Relaxed structures from a DFT study of the etch step (*O)TiF3 + HF(g) → *OH + TiF4(g) (HF breaking the last Ti-O back bond; once the site has reacted with 2 HF; Ti in place of the reacting Si atom; the site also has a dative bond to *OH) on α-cristobalite SiO2(101) with 4.9 single silanols per nm²

They can include metastable forms, forms that only their symmetry keeps from distorting, and reference structures, such as a clean host or a free molecule. Many lattices were held, and may come from another functional. Learned potentials proposed many of the starting structures, and made any amorphous part.

A slab (4 F, 18 H, 63 O, 31 Si and 1 Ti atoms), relaxed in r2SCAN+rVV10 with the first 40 atoms held:
117
Lattice="12.8567 0 0 -2.0524 12.6918 0 0 0 25" pbc="T T F"
H 7.08 2.814 6
H 3.353 5.987 6
H -0.375 9.16 6
H 8.755 12.333 6
H 1.73 0.184 6.474
H 10.859 3.357 6.474
H 7.132 6.53 6.474
H 3.405 9.703 6.474
O 5.86 1.102 7.332
O 2.133 4.275 7.332
O 11.262 7.448 7.332
O 7.535 10.621 7.332
Si 6.589 2.542 7.355
Si 2.862 5.715 7.355
Si -0.866 8.888 7.355
Si 8.264 12.061 7.355
Si 2.254 0.295 7.843
O 9.267 0.518 7.774
Si 11.383 3.467 7.843
O 5.539 3.691 7.774
Si 7.656 6.64 7.843
O 1.812 6.864 7.774
Si 3.929 9.813 7.843
O 10.941 10.037 7.774
O 0 2.816 7.898
O 9.129 5.989 7.898
O 5.402 9.162 7.898
O 1.675 12.335 7.898
Si 5.232 0.017 8.345
O 2.383 1.84 8.29
Si 1.505 3.19 8.345
O 11.512 5.013 8.29
Si 10.634 6.363 8.345
O 7.785 8.186 8.29
Si 6.907 9.536 8.345
O 4.058 11.358 8.29
O 7.806 2.577 8.414
O 4.078 5.75 8.414
O 0.351 8.923 8.414
O 9.481 12.096 8.414
Si 9.107 1.72 8.844
Si 5.381 4.897 8.842
Si 1.649 8.065 8.849
Si 10.778 11.24 8.848
O 10.407 2.678 8.862
O 6.684 5.847 8.866
O 2.952 9.019 8.868
O -0.772 12.191 8.865
O 1.519 3.794 9.844
O 10.633 7.003 9.827
O 6.907 10.162 9.831
O 5.313 0.612 9.855
O 8.919 1.124 10.326
O 5.178 4.313 10.331
O 1.429 7.487 10.343
O 10.571 10.672 10.345
O 1.67 11.668 11.139
Si 4.488 0.411 11.221
O 5.533 8.411 11.225
O 3.425 1.646 11.33
O -0.04 2.193 11.268
Si 0.814 3.569 11.275
O 9.172 5.404 11.303
Si 9.982 6.806 11.291
Si 6.236 9.88 11.278
O -0.139 4.824 11.594
O 8.993 8.028 11.63
O 5.093 10.951 11.671
Si 9.382 1.38 11.854
Si 5.679 4.466 11.859
Si 1.939 7.666 11.867
Si 11.033 10.889 11.878
O 3.413 7.051 12.049
O 9.581 2.958 12.147
O 7.146 3.819 12.054
O -0.36 10.224 12.106
H 5.421 11.749 12.122
O 10.809 0.684 12.151
Si 1.188 10.607 12.248
O 5.767 6.005 12.323
O 2.032 9.243 12.256
O -1.673 12.455 12.254
Si 12.351 1.109 12.391
O 1.963 3.512 12.434
Si 8.676 4.283 12.358
O 11.176 6.807 12.383
Si 4.962 7.404 12.359
O 7.405 9.947 12.392
O 5.35 0.479 12.594
Si 3.329 2.675 12.578
H 7.359 1.025 12.743
O 4.614 3.625 12.746
O 8.265 0.683 12.812
Si -0.382 5.928 12.758
Si 8.74 9.136 12.797
O 0.915 6.895 12.851
O 10.001 10.149 12.859
O 1.449 11.417 13.683
O 5.213 8.017 13.844
O -0.183 1.699 13.873
O 8.879 4.873 13.851
O 3.315 1.752 13.958
H 4.907 8.911 14.03
H 12.398 2.6 14.084
O -0.641 5.153 14.165
O 8.596 8.475 14.262
Ti 4.953 0.24 14.42
H 2.477 1.627 14.424
H 8.21 4.605 14.504
H 11.317 5.241 14.506
H 7.742 8.085 14.477
H 0.985 11.117 14.475
F 4.03 11.624 14.755
F 5.951 1.626 15.011
H 6.408 3.14 15.178
F 6.708 4.034 15.259
F 3.833 0.017 15.811

A slab (18 H, 63 O and 31 Si atoms), relaxed in r2SCAN+rVV10 with the first 40 atoms held:
112
Lattice="12.8567 0 0 -2.0524 12.6918 0 0 0 25" pbc="T T F"
H 7.08 2.814 6
H 3.353 5.987 6
H -0.375 9.16 6
H 8.755 12.333 6
H 1.73 0.184 6.474
H 10.859 3.357 6.474
H 7.132 6.53 6.474
H 3.405 9.703 6.474
O 5.86 1.102 7.332
O 2.133 4.275 7.332
O 11.262 7.448 7.332
O 7.535 10.621 7.332
Si 6.589 2.542 7.355
Si 2.862 5.715 7.355
Si -0.866 8.888 7.355
Si 8.264 12.061 7.355
Si 2.254 0.295 7.843
O 9.267 0.518 7.774
Si 11.383 3.467 7.843
O 5.539 3.691 7.774
Si 7.656 6.64 7.843
O 1.812 6.864 7.774
Si 3.929 9.813 7.843
O 10.941 10.037 7.774
O 0 2.816 7.898
O 9.129 5.989 7.898
O 5.402 9.162 7.898
O 1.675 12.335 7.898
Si 5.232 0.017 8.345
O 2.383 1.84 8.29
Si 1.505 3.19 8.345
O 11.512 5.013 8.29
Si 10.634 6.363 8.345
O 7.785 8.186 8.29
Si 6.907 9.536 8.345
O 4.058 11.358 8.29
O 7.806 2.577 8.414
O 4.078 5.75 8.414
O 0.351 8.923 8.414
O 9.481 12.096 8.414
Si 9.108 1.724 8.847
O 10.409 2.679 8.862
Si 5.377 4.892 8.851
O 6.681 5.845 8.866
Si 1.649 8.067 8.852
O 2.956 9.017 8.867
Si 10.779 11.239 8.855
O -0.772 12.191 8.866
O 5.283 0.631 9.844
O 1.519 3.821 9.825
O 10.679 6.997 9.823
O 6.903 10.139 9.842
O 8.925 1.169 10.348
O 5.167 4.31 10.344
O 1.424 7.509 10.352
O 10.567 10.688 10.36
Si 4.508 0.407 11.235
O 9.097 5.425 11.228
O 1.696 11.668 11.211
O 0.01 2.19 11.261
Si 0.828 3.592 11.258
Si 9.972 6.791 11.25
O 5.521 8.391 11.258
Si 6.227 9.856 11.287
O 3.45 1.622 11.433
O 9.007 8.045 11.54
O -0.172 4.819 11.56
O 5.095 10.937 11.677
Si 9.385 1.425 11.881
Si 5.641 4.441 11.886
Si 1.906 7.686 11.886
Si 11.039 10.884 11.898
H 5.44 11.78 12.018
O 7.13 3.84 12.082
O 3.375 7.049 12.077
O -0.35 10.25 12.114
O 10.823 0.751 12.169
O 9.566 3.006 12.209
Si 8.654 4.33 12.342
O 2.022 9.245 12.314
O -1.699 12.449 12.301
Si 12.375 1.135 12.398
O 1.987 3.595 12.389
O 5.732 5.987 12.351
O 11.109 6.75 12.401
Si 4.925 7.382 12.38
O 7.402 9.93 12.402
Si 1.197 10.631 12.361
O 5.571 0.506 12.483
H 7.359 0.968 12.734
Si 3.286 2.667 12.671
Si -0.412 5.903 12.743
Si 8.74 9.099 12.741
O 8.291 0.697 12.83
O 4.605 3.596 12.799
O 0.862 6.895 12.839
O 9.999 10.107 12.862
H 3.308 12.603 13.217
O 8.921 4.943 13.828
O 1.514 11.315 13.809
O -0.141 1.758 13.869
O 5.175 7.997 13.871
O 3.026 1.818 14.042
H 8.662 5.859 13.998
H 1.096 12.161 14.019
H -0.415 2.667 14.052
O -0.643 5.103 14.144
O 8.514 8.255 14.121
H 4.64 8.755 14.124
H 2.103 1.848 14.334
H 11.297 5.112 14.449
H 7.611 8.302 14.46

A slab (18 H, 63 O and 31 Si atoms), relaxed in r2SCAN+rVV10 with the first 40 atoms held:
112
Lattice="12.8567 0 0 -2.0524 12.6918 0 0 0 25" pbc="T T F"
H 7.08 2.814 6
H 3.353 5.987 6
H -0.375 9.16 6
H 8.755 12.333 6
H 1.73 0.184 6.474
H 10.859 3.357 6.474
H 7.132 6.53 6.474
H 3.405 9.703 6.474
O 5.86 1.102 7.332
O 2.133 4.275 7.332
O 11.262 7.448 7.332
O 7.535 10.621 7.332
Si 6.589 2.542 7.355
Si 2.862 5.715 7.355
Si -0.866 8.888 7.355
Si 8.264 12.061 7.355
Si 2.254 0.295 7.843
O 9.267 0.518 7.774
Si 11.383 3.467 7.843
O 5.539 3.691 7.774
Si 7.656 6.64 7.843
O 1.812 6.864 7.774
Si 3.929 9.813 7.843
O 10.941 10.037 7.774
O 0 2.816 7.898
O 9.129 5.989 7.898
O 5.402 9.162 7.898
O 1.675 12.335 7.898
Si 5.232 0.017 8.345
O 2.383 1.84 8.29
Si 1.505 3.19 8.345
O 11.512 5.013 8.29
Si 10.634 6.363 8.345
O 7.785 8.186 8.29
Si 6.907 9.536 8.345
O 4.058 11.358 8.29
O 7.806 2.577 8.414
O 4.078 5.75 8.414
O 0.351 8.923 8.414
O 9.481 12.096 8.414
Si 9.108 1.723 8.848
Si 5.38 4.895 8.847
Si 1.649 8.065 8.849
O 10.409 2.678 8.862
O 6.682 5.848 8.865
O 2.953 9.018 8.868
Si 10.778 11.237 8.853
O -0.772 12.189 8.867
O 1.52 3.811 9.83
O 10.684 7.003 9.82
O 6.91 10.159 9.834
O 5.259 0.62 9.856
O 8.922 1.165 10.347
O 5.185 4.316 10.34
O 1.426 7.483 10.34
O 10.56 10.664 10.348
O 9.141 5.396 11.224
Si 9.989 6.778 11.25
O 5.519 8.404 11.212
Si 4.51 0.436 11.27
O 0.025 2.17 11.272
Si 0.832 3.578 11.266
Si 6.236 9.864 11.275
O 1.719 11.686 11.293
O 3.434 1.633 11.492
O 8.998 8.01 11.548
O -0.182 4.798 11.56
O 5.102 10.932 11.693
Si 9.396 1.399 11.879
Si 5.671 4.47 11.875
Si 1.923 7.652 11.868
Si 11.047 10.85 11.881
O 3.399 7.027 12.048
O 10.834 0.721 12.148
O 7.151 3.852 12.083
O -0.344 10.199 12.076
H 5.438 11.76 12.077
O 9.577 2.977 12.222
Si 8.682 4.312 12.342
O 5.778 6.018 12.33
Si 4.944 7.396 12.343
O 2.03 9.213 12.289
O -1.691 12.412 12.279
Si 12.387 1.1 12.393
O 1.981 3.602 12.406
O 11.132 6.757 12.393
O 7.41 9.913 12.392
Si 1.195 10.595 12.363
O 5.61 0.57 12.484
H 7.37 0.925 12.718
Si 3.308 2.721 12.706
Si -0.401 5.89 12.741
Si 8.743 9.078 12.739
O 8.306 0.665 12.829
O 4.617 3.663 12.788
O 0.889 6.863 12.833
O 10.014 10.072 12.855
H 5.225 0.416 13.358
O 8.963 4.93 13.826
O 5.189 8.04 13.826
O 1.423 11.313 13.81
O -0.136 1.685 13.876
H 8.697 5.843 13.998
H 4.798 8.906 13.98
O 3.202 1.978 14.142
H -0.336 2.61 14.067
O 8.512 8.257 14.132
O -0.64 5.117 14.155
H 2.347 1.579 14.345
H 11.286 5.068 14.412
H 7.594 8.261 14.431
H 1.162 10.84 14.603

A slab (18 H, 63 O and 31 Si atoms), relaxed in r2SCAN+rVV10 with the first 40 atoms held:
112
Lattice="12.8567 0 0 -2.0524 12.6918 0 0 0 25" pbc="T T F"
H 7.08 2.814 6
H 3.353 5.987 6
H -0.375 9.16 6
H 8.755 12.333 6
H 1.73 0.184 6.474
H 10.859 3.357 6.474
H 7.132 6.53 6.474
H 3.405 9.703 6.474
O 5.86 1.102 7.332
O 2.133 4.275 7.332
O 11.262 7.448 7.332
O 7.535 10.621 7.332
Si 6.589 2.542 7.355
Si 2.862 5.715 7.355
Si -0.866 8.888 7.355
Si 8.264 12.061 7.355
Si 2.254 0.295 7.843
O 9.267 0.518 7.774
Si 11.383 3.467 7.843
O 5.539 3.691 7.774
Si 7.656 6.64 7.843
O 1.812 6.864 7.774
Si 3.929 9.813 7.843
O 10.941 10.037 7.774
O 0 2.816 7.898
O 9.129 5.989 7.898
O 5.402 9.162 7.898
O 1.675 12.335 7.898
Si 5.232 0.017 8.345
O 2.383 1.84 8.29
Si 1.505 3.19 8.345
O 11.512 5.013 8.29
Si 10.634 6.363 8.345
O 7.785 8.186 8.29
Si 6.907 9.536 8.345
O 4.058 11.358 8.29
O 7.806 2.577 8.414
O 4.078 5.75 8.414
O 0.351 8.923 8.414
O 9.481 12.096 8.414
Si 9.107 1.724 8.843
O 10.41 2.676 8.867
Si 5.377 4.893 8.852
O 6.684 5.841 8.865
Si 1.649 8.067 8.853
O 2.957 9.015 8.866
Si 10.778 11.238 8.856
O -0.773 12.191 8.866
O 5.272 0.622 9.843
O 1.548 3.838 9.817
O 10.682 7 9.823
O 6.906 10.157 9.835
O 1.427 7.503 10.35
O 8.924 1.17 10.354
O 5.17 4.32 10.35
O 10.554 10.687 10.358
O 0.112 2.16 11.242
O 9.136 5.417 11.24
O 5.65 8.305 11.227
Si 4.56 0.397 11.275
Si 0.89 3.584 11.259
Si 10.004 6.789 11.264
Si 6.247 9.818 11.275
O 1.749 11.663 11.309
O 3.478 1.594 11.487
O -0.151 4.774 11.574
O 9.032 8.032 11.576
O 5.003 10.762 11.664
Si 9.474 1.426 11.847
Si 5.672 4.423 11.885
Si 1.94 7.668 11.877
Si 11.081 10.853 11.882
O 7.167 3.814 12.033
O 3.425 7.045 12.012
O -0.32 10.186 12.03
H 5.127 11.662 11.99
O 10.91 0.754 12.117
O 9.615 2.996 12.216
Si 8.68 4.312 12.332
O 2.037 9.21 12.342
O -1.631 12.416 12.296
Si 12.47 1.112 12.375
O 2.048 3.602 12.388
O 5.763 5.952 12.397
O 11.157 6.735 12.397
Si 4.971 7.359 12.356
O 7.429 9.963 12.38
Si 1.205 10.598 12.409
O 5.62 0.428 12.5
H 6.426 0.962 12.503
Si 3.329 2.656 12.708
Si -0.369 5.877 12.744
Si 8.757 9.118 12.748
O 8.344 0.691 12.779
O 4.67 3.558 12.811
O 0.923 6.84 12.832
O 10.03 10.108 12.865
H 8.579 0.495 13.69
O 8.913 4.898 13.835
O 5.182 8.028 13.831
O -0.091 1.741 13.853
O 1.331 11.192 13.907
H -0.326 2.666 14.013
H 8.617 5.798 14.024
H 4.629 8.789 14.036
H 1.428 12.142 14.04
O 3.082 1.87 14.11
O 8.498 8.316 14.146
O -0.607 5.086 14.15
H 2.151 1.788 14.358
H 7.578 8.334 14.438
H 11.341 5.123 14.474

A slab (18 H, 63 O and 31 Si atoms), relaxed in r2SCAN+rVV10 with the first 40 atoms held:
112
Lattice="12.8567 0 0 -2.0524 12.6918 0 0 0 25" pbc="T T F"
H 7.08 2.814 6
H 3.353 5.987 6
H -0.375 9.16 6
H 8.755 12.333 6
H 1.73 0.184 6.474
H 10.859 3.357 6.474
H 7.132 6.53 6.474
H 3.405 9.703 6.474
O 5.86 1.102 7.332
O 2.133 4.275 7.332
O 11.262 7.448 7.332
O 7.535 10.621 7.332
Si 6.589 2.542 7.355
Si 2.862 5.715 7.355
Si -0.866 8.888 7.355
Si 8.264 12.061 7.355
Si 2.254 0.294 7.843
O 9.266 0.518 7.774
Si 11.383 3.467 7.843
O 5.539 3.691 7.774
Si 7.656 6.64 7.843
O 1.812 6.864 7.774
Si 3.929 9.813 7.843
O 10.942 10.037 7.774
O 0 2.816 7.898
O 9.129 5.989 7.898
O 5.402 9.162 7.898
O 1.675 12.335 7.898
Si 5.232 0.017 8.345
O 2.383 1.84 8.29
Si 1.505 3.19 8.345
O 11.512 5.013 8.29
Si 10.634 6.363 8.345
O 7.785 8.186 8.29
Si 6.907 9.536 8.345
O 4.058 11.358 8.29
O 7.806 2.577 8.414
O 4.078 5.75 8.414
O 0.351 8.923 8.414
O 9.48 12.096 8.414
Si 9.109 1.723 8.849
Si 5.38 4.895 8.847
Si 1.648 8.065 8.849
O 10.409 2.678 8.864
O 6.682 5.848 8.866
O 2.954 9.017 8.869
Si 10.778 11.238 8.853
O -0.772 12.19 8.868
O 1.522 3.812 9.83
O 10.686 7.004 9.82
O 6.912 10.157 9.836
O 5.262 0.622 9.856
O 8.922 1.166 10.348
O 5.182 4.317 10.341
O 1.419 7.483 10.338
O 10.564 10.665 10.349
O 9.152 5.39 11.222
O 5.536 8.388 11.212
Si 4.514 0.426 11.269
O 0.034 2.164 11.271
Si 0.838 3.573 11.266
Si 9.996 6.774 11.251
Si 6.242 9.853 11.277
O 1.728 11.672 11.281
O 3.434 1.618 11.498
O -0.179 4.789 11.568
O 9.003 8.002 11.556
O 5.1 10.911 11.699
Si 9.4 1.395 11.88
Si 5.674 4.461 11.874
Si 1.926 7.646 11.864
Si 11.052 10.848 11.882
O 3.403 7.018 12.027
O 10.839 0.717 12.144
O 7.157 3.847 12.07
O -0.338 10.196 12.077
H 5.428 11.745 12.075
O 9.582 2.973 12.227
Si 8.686 4.309 12.339
O 5.778 6.006 12.341
Si 4.945 7.385 12.34
O 2.035 9.204 12.292
O -1.685 12.409 12.284
Si 12.392 1.096 12.393
O 1.99 3.598 12.403
O 11.141 6.754 12.393
O 7.417 9.91 12.393
Si 1.203 10.589 12.357
O 5.614 0.552 12.483
H 7.376 0.919 12.721
Si 3.312 2.711 12.708
Si -0.394 5.885 12.744
Si 8.75 9.074 12.742
O 8.312 0.661 12.831
O 4.627 3.645 12.788
O 0.899 6.855 12.834
O 10.021 10.068 12.855
H 5.233 0.364 13.353
O 8.958 4.929 13.823
O 5.168 8.033 13.825
O 1.439 11.315 13.8
O -0.136 1.685 13.875
H 8.688 5.842 13.994
H 4.757 8.891 13.973
O 3.195 1.977 14.148
H -0.343 2.609 14.065
O 8.523 8.259 14.139
O -0.633 5.118 14.16
H 2.333 1.593 14.35
H 11.295 5.073 14.423
H 7.612 8.282 14.457
H 1.16 10.859 14.597

A slab (18 H, 63 O and 31 Si atoms), relaxed in r2SCAN+rVV10 with the first 40 atoms held:
112
Lattice="12.8567 0 0 -2.0524 12.6918 0 0 0 25" pbc="T T F"
H 7.08 2.814 6
H 3.353 5.987 6
H -0.375 9.16 6
H 8.755 12.333 6
H 1.73 0.184 6.474
H 10.859 3.357 6.474
H 7.132 6.53 6.474
H 3.405 9.703 6.474
O 5.86 1.102 7.332
O 2.133 4.275 7.332
O 11.262 7.448 7.332
O 7.535 10.621 7.332
Si 6.589 2.542 7.355
Si 2.862 5.715 7.355
Si -0.866 8.888 7.355
Si 8.264 12.061 7.355
Si 2.254 0.295 7.843
O 9.267 0.518 7.774
Si 11.383 3.467 7.843
O 5.539 3.691 7.774
Si 7.656 6.64 7.843
O 1.812 6.864 7.774
Si 3.929 9.813 7.843
O 10.941 10.037 7.774
O 0 2.816 7.898
O 9.129 5.989 7.898
O 5.402 9.162 7.898
O 1.675 12.335 7.898
Si 5.232 0.017 8.345
O 2.383 1.84 8.29
Si 1.505 3.19 8.345
O 11.512 5.013 8.29
Si 10.634 6.363 8.345
O 7.785 8.186 8.29
Si 6.907 9.536 8.345
O 4.058 11.358 8.29
O 7.806 2.577 8.414
O 4.078 5.75 8.414
O 0.351 8.923 8.414
O 9.481 12.096 8.414
Si 9.107 1.722 8.845
O 10.41 2.676 8.867
Si 5.378 4.894 8.853
O 6.685 5.841 8.864
Si 1.649 8.065 8.85
O 2.955 9.016 8.867
Si 10.777 11.237 8.852
O -0.773 12.189 8.868
O 5.231 0.617 9.848
O 1.571 3.836 9.817
O 10.697 7.016 9.816
O 6.891 10.181 9.828
O 1.435 7.479 10.341
O 10.547 10.667 10.346
O 8.925 1.163 10.353
O 5.192 4.323 10.355
O 0.228 2.095 11.242
O 9.233 5.371 11.224
O 5.776 8.221 11.174
Si 4.622 0.319 11.319
Si 0.969 3.537 11.275
Si 10.066 6.762 11.271
Si 6.278 9.769 11.268
O 1.815 11.581 11.326
O -0.109 4.684 11.63
O 9.064 7.967 11.63
O 3.562 1.488 11.68
O 4.965 10.563 11.735
Si 9.538 1.385 11.828
Si 5.746 4.403 11.875
O 3.504 7.005 11.924
Si 2.002 7.598 11.852
Si -1.748 10.802 11.858
O 10.983 0.703 12.018
O 7.244 3.791 11.976
O -0.298 10.101 11.96
H 4.853 11.497 11.981
O 9.697 2.955 12.2
Si 8.757 4.266 12.305
Si 5.042 7.322 12.307
O -1.572 12.351 12.294
O 5.815 0.224 12.414
Si 12.531 1.052 12.351
O 2.149 3.571 12.375
O 5.836 5.922 12.419
O 11.25 6.716 12.372
O 2.071 9.132 12.352
O 7.475 9.943 12.354
Si 1.218 10.507 12.374
H 6.553 0.846 12.489
O 8.453 0.663 12.81
Si 3.422 2.655 12.803
O 4.774 3.539 12.823
Si -0.306 5.83 12.759
O 1.02 6.752 12.826
Si 8.787 9.092 12.762
O 10.077 10.062 12.865
H 8.75 0.377 13.677
O -0.099 1.653 13.847
O 8.973 4.848 13.814
O 5.197 8.047 13.765
H 4.759 8.903 13.832
O 1.289 11.205 13.838
H -0.265 2.59 14.011
H 8.617 5.723 14.016
O -0.568 5.113 14.197
O 8.514 8.353 14.189
O 3.231 2.079 14.297
H 7.583 8.337 14.445
H 2.436 1.561 14.463
H 11.361 5.092 14.462
H 1.042 10.682 14.604
